Relaxed structures: Li3Cl2At

In Li3Cl2At, every Li atom was replaced by Na, K or Ag. Each began in the structure of Li3Cl2At, and the atoms and the lattice relaxed within its symmetry.

Li3Cl2At (Imm2), relaxed in r2SCAN+SOC (our DFT code):
{"group": "Imm2", "cell": {"a": 4.216, "b": 12.661, "c": 5.621}, "sites": [["At", "2b", 0, 0.5, 0.8441], ["Cl", "4d", 0, 0.1744, 0.8366], ["Li", "2a", 0, 0, 0.0027], ["Li", "4d", 0, 0.309, 0.1295]]}

Li3Cl2At (Imm2), relaxed in OFR2 (VASP):
{"group": "Imm2", "cell": {"a": 4.179, "b": 12.494, "c": 5.528}, "sites": [["At", "2b", 0, 0.5, 0.8444], ["Cl", "4d", 0, 0.1744, 0.8356], ["Li", "2a", 0, 0, 0.006], ["Li", "4d", 0, 0.3099, 0.1287]]}

Li3Cl2At (Imm2), relaxed in optB88-vdW (CP2K):
{"group": "Imm2", "cell": {"a": 4.265, "b": 12.689, "c": 5.55}, "sites": [["At", "2b", 0, 0.5, 0.8434], ["Cl", "4d", 0, 0.1741, 0.8348], ["Li", "2a", 0, 0, 0.0072], ["Li", "4d", 0, 0.3098, 0.1294]]}

Ag3Cl2At (Imm2), relaxed in PBEsol (our DFT code) (doubtful: it relaxed to a cell whose proportions differ from the given one's by over 8%):
{"group": "Imm2", "cell": {"a": 4.397, "b": 13.166, "c": 5.945}, "sites": [["Ag", "2a", 0, 0, 0.03], ["Ag", "4d", 0, 0.3244, 0.1165], ["At", "2b", 0, 0.5, 0.8386], ["Cl", "4d", 0, 0.1737, 0.8388]]}

Ag3Cl2At (Imm2), relaxed in r2SCAN+SOC (our DFT code):
{"group": "Imm2", "cell": {"a": 4.612, "b": 13.764, "c": 5.637}, "sites": [["Ag", "2a", 0, 0, 0.0054], ["Ag", "4d", 0, 0.3273, 0.1296], ["At", "2b", 0, 0.5, 0.8322], ["Cl", "4d", 0, 0.1762, 0.8411]]}
